Relaxed structures: MgHfAg4

Hydrostatic pressure was applied to MgHfAg4. The atoms and the lattice relaxed at each pressure.

MgHfAg4 (Cmmm), relaxed in optB88-vdW (VASP):
{"group": "Cmmm", "cell": {"a": 4.942, "b": 8.88, "c": 4.971}, "sites": [["Ag", "4i", 0, 0.3348, 0], ["Ag", "4j", 0, 0.1657, 0.5], ["Hf", "2c", 0, 0.5, 0.5], ["Mg", "2a", 0, 0, 0]]}

MgHfAg4 (Cmmm), relaxed in OFR2 (VASP):
{"group": "Cmmm", "cell": {"a": 4.867, "b": 8.806, "c": 4.894}, "sites": [["Ag", "4i", 0, 0.3342, 0], ["Ag", "4j", 0, 0.1665, 0.5], ["Hf", "2c", 0, 0.5, 0.5], ["Mg", "2a", 0, 0, 0]]}

MgHfAg4 (Cmmm), relaxed in r2SCAN+SOC (our DFT code):
{"group": "Cmmm", "cell": {"a": 4.899, "b": 8.912, "c": 4.927}, "sites": [["Ag", "4i", 0, 0.3341, 0], ["Ag", "4j", 0, 0.1665, 0.5], ["Hf", "2c", 0, 0.5, 0.5], ["Mg", "2a", 0, 0, 0]]}

MgHfAg4 (Cmmm), at 1.5 GPa, relaxed in r2SCAN (our DFT code):
{"group": "Cmmm", "cell": {"a": 4.88, "b": 8.88, "c": 4.906}, "sites": [["Ag", "4i", 0, 0.3338, 0], ["Ag", "4j", 0, 0.1665, 0.5], ["Hf", "2c", 0, 0.5, 0.5], ["Mg", "2a", 0, 0, 0]]}

MgHfAg4 (Cmmm), at 1.5 GPa, relaxed in PBEsol (our DFT code):
{"group": "Cmmm", "cell": {"a": 4.854, "b": 8.773, "c": 4.88}, "sites": [["Ag", "4i", 0, 0.3337, 0], ["Ag", "4j", 0, 0.1667, 0.5], ["Hf", "2c", 0, 0.5, 0.5], ["Mg", "2a", 0, 0, 0]]}

MgHfAg4 (Cmmm), at 1.5 GPa, relaxed in OFR2 (VASP):
{"group": "Cmmm", "cell": {"a": 4.845, "b": 8.777, "c": 4.871}, "sites": [["Ag", "4i", 0, 0.334, 0], ["Ag", "4j", 0, 0.1664, 0.5], ["Hf", "2c", 0, 0.5, 0.5], ["Mg", "2a", 0, 0, 0]]}

MgHfAg4 (Cmmm), at 1.5 GPa, relaxed in r2SCAN+SOC (our DFT code):
{"group": "Cmmm", "cell": {"a": 4.876, "b": 8.881, "c": 4.901}, "sites": [["Ag", "4i", 0, 0.3339, 0], ["Ag", "4j", 0, 0.1664, 0.5], ["Hf", "2c", 0, 0.5, 0.5], ["Mg", "2a", 0, 0, 0]]}

MgHfAg4 (Cmmm), at 1.5 GPa, relaxed in HSE06 (our DFT code):
{"group": "Cmmm", "cell": {"a": 4.897, "b": 8.927, "c": 4.93}, "sites": [["Ag", "4i", 0, 0.3343, 0], ["Ag", "4j", 0, 0.1664, 0.5], ["Hf", "2c", 0, 0.5, 0.5], ["Mg", "2a", 0, 0, 0]]}

MgHfAg4 (Cmmm), at 1.5 GPa, relaxed in HSE03 (our DFT code):
{"group": "Cmmm", "cell": {"a": 4.902, "b": 8.929, "c": 4.936}, "sites": [["Ag", "4i", 0, 0.3343, 0], ["Ag", "4j", 0, 0.1664, 0.5], ["Hf", "2c", 0, 0.5, 0.5], ["Mg", "2a", 0, 0, 0]]}

MgHfAg4 (Cmmm), at 3 GPa, relaxed in r2SCAN (our DFT code):
{"group": "Cmmm", "cell": {"a": 4.858, "b": 8.85, "c": 4.883}, "sites": [["Ag", "4i", 0, 0.3337, 0], ["Ag", "4j", 0, 0.1664, 0.5], ["Hf", "2c", 0, 0.5, 0.5], ["Mg", "2a", 0, 0, 0]]}

MgHfAg4 (Cmmm), at 3 GPa, relaxed in PBEsol (our DFT code):
{"group": "Cmmm", "cell": {"a": 4.833, "b": 8.745, "c": 4.857}, "sites": [["Ag", "4i", 0, 0.3336, 0], ["Ag", "4j", 0, 0.1666, 0.5], ["Hf", "2c", 0, 0.5, 0.5], ["Mg", "2a", 0, 0, 0]]}

MgHfAg4 (Cmmm), at 3 GPa, relaxed in OFR2 (VASP):
{"group": "Cmmm", "cell": {"a": 4.824, "b": 8.75, "c": 4.849}, "sites": [["Ag", "4i", 0, 0.3339, 0], ["Ag", "4j", 0, 0.1663, 0.5], ["Hf", "2c", 0, 0.5, 0.5], ["Mg", "2a", 0, 0, 0]]}

MgHfAg4 (Cmmm), at 3 GPa, relaxed in r2SCAN+SOC (our DFT code):
{"group": "Cmmm", "cell": {"a": 4.854, "b": 8.851, "c": 4.878}, "sites": [["Ag", "4i", 0, 0.3338, 0], ["Ag", "4j", 0, 0.1663, 0.5], ["Hf", "2c", 0, 0.5, 0.5], ["Mg", "2a", 0, 0, 0]]}

MgHfAg4 (Cmmm), at 3 GPa, relaxed in HSE06 (our DFT code):
{"group": "Cmmm", "cell": {"a": 4.874, "b": 8.893, "c": 4.905}, "sites": [["Ag", "4i", 0, 0.3341, 0], ["Ag", "4j", 0, 0.1663, 0.5], ["Hf", "2c", 0, 0.5, 0.5], ["Mg", "2a", 0, 0, 0]]}

MgHfAg4 (Cmmm), at 3 GPa, relaxed in HSE03 (our DFT code):
{"group": "Cmmm", "cell": {"a": 4.879, "b": 8.895, "c": 4.911}, "sites": [["Ag", "4i", 0, 0.3341, 0], ["Ag", "4j", 0, 0.1663, 0.5], ["Hf", "2c", 0, 0.5, 0.5], ["Mg", "2a", 0, 0, 0]]}

MgHfAg4 (Cmmm), at 6 GPa, relaxed in r2SCAN (our DFT code):
{"group": "Cmmm", "cell": {"a": 4.818, "b": 8.795, "c": 4.84}, "sites": [["Ag", "4i", 0, 0.3334, 0], ["Ag", "4j", 0, 0.1662, 0.5], ["Hf", "2c", 0, 0.5, 0.5], ["Mg", "2a", 0, 0, 0]]}

MgHfAg4 (Cmmm), at 6 GPa, relaxed in PBEsol (our DFT code):
{"group": "Cmmm", "cell": {"a": 4.795, "b": 8.695, "c": 4.817}, "sites": [["Ag", "4i", 0, 0.3334, 0], ["Ag", "4j", 0, 0.1664, 0.5], ["Hf", "2c", 0, 0.5, 0.5], ["Mg", "2a", 0, 0, 0]]}

MgHfAg4 (Cmmm), at 6 GPa, relaxed in optB88-vdW (VASP):
{"group": "Cmmm", "cell": {"a": 4.85, "b": 8.763, "c": 4.872}, "sites": [["Ag", "4i", 0, 0.3341, 0], ["Ag", "4j", 0, 0.1655, 0.5], ["Hf", "2c", 0, 0.5, 0.5], ["Mg", "2a", 0, 0, 0]]}

MgHfAg4 (Cmmm), at 6 GPa, relaxed in OFR2 (VASP):
{"group": "Cmmm", "cell": {"a": 4.786, "b": 8.7, "c": 4.808}, "sites": [["Ag", "4i", 0, 0.3336, 0], ["Ag", "4j", 0, 0.1662, 0.5], ["Hf", "2c", 0, 0.5, 0.5], ["Mg", "2a", 0, 0, 0]]}

MgHfAg4 (Cmmm), at 6 GPa, relaxed in r2SCAN+SOC (our DFT code):
{"group": "Cmmm", "cell": {"a": 4.813, "b": 8.797, "c": 4.835}, "sites": [["Ag", "4i", 0, 0.3335, 0], ["Ag", "4j", 0, 0.1662, 0.5], ["Hf", "2c", 0, 0.5, 0.5], ["Mg", "2a", 0, 0, 0]]}

MgHfAg4 (Cmmm), at 6 GPa, relaxed in HSE06 (our DFT code):
{"group": "Cmmm", "cell": {"a": 4.832, "b": 8.832, "c": 4.86}, "sites": [["Ag", "4i", 0, 0.3338, 0], ["Ag", "4j", 0, 0.1662, 0.5], ["Hf", "2c", 0, 0.5, 0.5], ["Mg", "2a", 0, 0, 0]]}

MgHfAg4 (Cmmm), at 6 GPa, relaxed in HSE03 (our DFT code):
{"group": "Cmmm", "cell": {"a": 4.837, "b": 8.833, "c": 4.865}, "sites": [["Ag", "4i", 0, 0.3337, 0], ["Ag", "4j", 0, 0.1662, 0.5], ["Hf", "2c", 0, 0.5, 0.5], ["Mg", "2a", 0, 0, 0]]}
